Relaxed structures: I41/a SrZnF4(001) on Pm-3m SrTiO3(100)

1 cell of SrZnF4(001) on 2 of SrTiO3(100), with [010] along [011]; the film is strained by +1.7% and +1.7% in the plane and −1.8% along its normal. The learned potential PET-MAD placed the film on the substrate, for up to three pairs of terminations. DFT then relaxed up to 6 Å on each side of the interface, with the rest of the substrate held and the rest of the film rigid, and the same atoms of each slab alone.

The interface (28 F, 30 O, 17 Sr, 10 Ti and 7 Zn atoms), relaxed in r2SCAN+rVV10:
92
Lattice="3.902 3.902 0 -3.902 3.902 0 0 0 51.2" pbc="T T F"
O 1.948 1.948 6.538
O 1.948 5.85 6.538
Sr -3.898 3.904 6.747
Sr 0.004 3.904 6.747
Ti -1.95 1.952 8.438
Ti 1.952 1.952 8.438
O -0.001 1.949 8.484
O -1.952 3.9 8.483
O 1.95 3.9 8.483
O -0.001 5.851 8.484
O 1.95 1.949 10.45
O 1.95 5.851 10.45
Sr -3.9 3.903 10.492
Sr 0.002 3.903 10.492
Ti -1.951 1.951 12.385
O 0 1.951 12.385
Ti 1.951 1.951 12.385
O -1.951 3.902 12.385
O 1.951 3.902 12.385
O 0 5.853 12.385
Sr 0 0 14.335
O -1.951 1.951 14.335
O 1.951 1.951 14.335
Sr 0 3.902 14.335
Ti -1.951 1.951 16.287
O 0 1.951 16.287
Ti 1.951 1.951 16.287
O -1.951 3.902 16.287
O 1.951 3.902 16.287
O 0 5.853 16.287
Sr 0 0 18.238
O -1.951 1.951 18.238
O 1.951 1.951 18.238
Sr 0 3.902 18.238
O 1.871 3.915 20.129
O 0.01 5.956 20.14
O 0.01 1.881 20.232
O -1.857 3.915 20.229
Ti -1.96 5.831 20.177
Ti 1.923 5.814 20.176
O 2.051 2.07 22.127
O 1.88 5.765 22.141
Sr -0.018 3.867 22.183
Sr -0.01 7.767 22.188
O -2 3.95 23.895
O 0.034 2.062 23.967
Ti 1.931 5.74 24.031
Ti -1.994 5.751 24.001
O 2.105 3.939 24.206
O 0.04 5.831 24.215
F 1.711 1.941 26.029
F -1.7 2.354 25.967
Sr -0.058 7.107 26.498
Zn 0.065 2.923 26.601
F 0.347 4.658 27.252
F -0.173 1.415 27.811
F 2.281 2.828 28.435
F -2.311 3.404 28.351
Zn -2.195 5.086 29.325
Sr 1.778 5.076 29.372
F -0.515 4.702 30.249
F 0.144 1.451 30.421
F -2.48 2.816 31.214
F 2.056 3.43 31.214
Sr -0.211 3.122 32.195
Zn -0.213 7.023 32.2
F 0.096 0.856 33.181
F -0.519 5.388 33.183
F 1.434 3.438 34.047
F -1.855 2.807 34.05
Sr -2.163 5.074 35.034
Zn 1.739 5.073 35.031
F -0.529 0.864 36.017
F 0.105 5.381 36.015
F 1.422 2.816 36.888
F -1.846 3.43 36.888
Zn -0.213 3.121 37.874
Sr -0.211 7.024 37.87
F -0.519 1.486 38.857
F 0.096 4.758 38.855
F 2.089 2.814 39.755
F -2.507 3.43 39.752
Zn -2.164 5.073 40.7
Sr 1.736 5.073 40.734
F 0.105 1.547 41.649
F -0.532 4.696 41.648
F -2.455 2.804 42.65
F 2.027 3.445 42.65
Sr -0.214 3.122 43.548
Zn -0.214 7.025 43.623
F -0.063 0.902 44.474
F -0.37 5.343 44.474

The strained slab of I41/a SrZnF4(001) alone (28 F, 7 Sr and 7 Zn atoms), relaxed in r2SCAN+rVV10:
42
Lattice="3.902 3.902 0 -3.902 3.902 0 0 0 32" pbc="T T F"
F 1.587 2.703 6.56
F -1.773 3.009 6.565
Zn -0.092 2.852 7.415
Sr -0.094 6.754 7.484
F -0.41 1.191 8.388
F 0.23 4.515 8.384
F 2.234 2.535 9.384
F -2.421 3.172 9.384
Zn -2.048 4.805 10.33
Sr 1.854 4.805 10.301
F 0.211 1.251 11.278
F -0.404 4.456 11.278
F -2.366 2.545 12.18
F 2.17 3.159 12.18
Sr -0.097 2.851 13.161
Zn -0.099 6.752 13.166
F 0.21 0.584 14.147
F -0.405 5.116 14.149
F -1.741 2.535 15.016
F 1.548 3.166 15.013
Sr -2.049 4.803 16
Zn 1.853 4.802 15.997
F -0.415 0.593 16.983
F 0.219 5.11 16.981
F 1.536 2.545 17.854
F -1.732 3.159 17.854
Zn -0.099 2.85 18.84
Sr -0.097 6.753 18.836
F -0.405 1.214 19.823
F 0.21 4.486 19.821
F 2.203 2.542 20.721
F -2.393 3.159 20.718
Zn -2.05 4.802 21.666
Sr 1.85 4.801 21.7
F 0.219 1.275 22.615
F -0.417 4.425 22.614
F -2.341 2.533 23.616
F 2.141 3.173 23.616
Sr -0.1 2.851 24.514
Zn -0.1 6.754 24.589
F 0.051 0.631 25.44
F -0.256 5.072 25.44

The interface (28 F, 30 O, 17 Sr, 10 Ti and 7 Zn atoms), relaxed in r2SCAN+rVV10:
92
Lattice="3.902 3.902 0 -3.902 3.902 0 0 0 51.2" pbc="T T F"
O 0.046 1.979 6.626
O -1.913 3.936 6.62
O 1.989 3.936 6.62
O 0.046 5.881 6.626
Ti 1.89 1.905 6.714
Ti 1.89 5.807 6.714
Sr -0.035 3.886 8.454
Sr 3.867 3.886 8.454
O -1.932 1.957 8.554
O -1.932 5.859 8.554
Ti 1.908 1.948 10.522
O 0.022 1.952 10.505
O -1.923 3.902 10.505
O 1.979 3.902 10.505
Ti 1.908 5.85 10.522
O 0.022 5.854 10.505
Sr 0 0 12.444
O -1.951 1.951 12.444
O 1.951 1.951 12.444
Sr 0 3.902 12.444
Ti -1.951 1.951 14.395
O 0 1.951 14.395
Ti 1.951 1.951 14.395
O -1.951 3.902 14.395
O 1.951 3.902 14.395
O 0 5.853 14.395
Sr 0 0 16.346
O -1.951 1.951 16.346
O 1.951 1.951 16.346
Sr 0 3.902 16.346
Ti -1.951 1.951 18.297
O 0 1.951 18.297
Ti 1.951 1.951 18.297
O -1.951 3.902 18.297
O 1.951 3.902 18.297
O 0 5.853 18.297
Sr -0.007 3.913 20.208
O -1.888 5.849 20.235
O 1.895 5.864 20.248
Sr -0.001 7.79 20.207
O 0.006 1.985 22.035
Ti 1.911 1.939 22.238
O -1.973 3.901 22.218
O 1.997 3.906 22.18
Ti 1.968 5.825 22.201
O 0.015 5.8 22.293
Sr -0.034 3.892 23.983
Sr 0.011 7.738 23.973
O 1.743 2.014 24.138
O -1.701 1.954 24.155
F 0.096 5.748 25.666
Zn 2.025 5.652 26.135
F -0.155 0.732 26.206
Sr 1.885 1.914 26.709
F -1.289 3.436 26.951
F 1.443 4.204 27.399
F -0.436 6.176 28.547
F 0.485 1.605 28.682
Sr -0.021 3.898 29.371
Zn 3.84 3.877 29.52
F -2.255 3.487 30.332
F 2.187 4.244 30.412
F 0.275 2.272 31.297
F -0.359 5.56 31.298
Zn 1.909 1.962 32.283
Sr 1.91 5.866 32.279
F 2.217 3.599 33.264
F -2.3 4.229 33.267
F -0.347 2.279 34.13
F 0.266 5.55 34.134
Zn -0.041 3.915 35.115
Sr 3.86 3.915 35.118
F 1.592 3.607 36.101
F -1.676 4.223 36.099
F -0.359 1.658 36.972
F 0.275 6.174 36.971
Sr 1.91 1.964 37.953
Zn 1.908 5.864 37.958
F -1.685 3.599 38.939
F 1.602 4.229 38.941
F 0.308 1.655 39.839
F -0.386 6.173 39.836
Sr -0.045 3.914 40.817
Zn 3.859 3.915 40.784
F -2.312 3.537 41.732
F 2.227 4.29 41.732
F 0.247 2.286 42.733
F -0.333 5.548 42.733
Sr 1.907 5.866 43.632
Zn 1.907 1.965 43.707
F 2.058 3.646 44.558
F -2.151 4.185 44.557
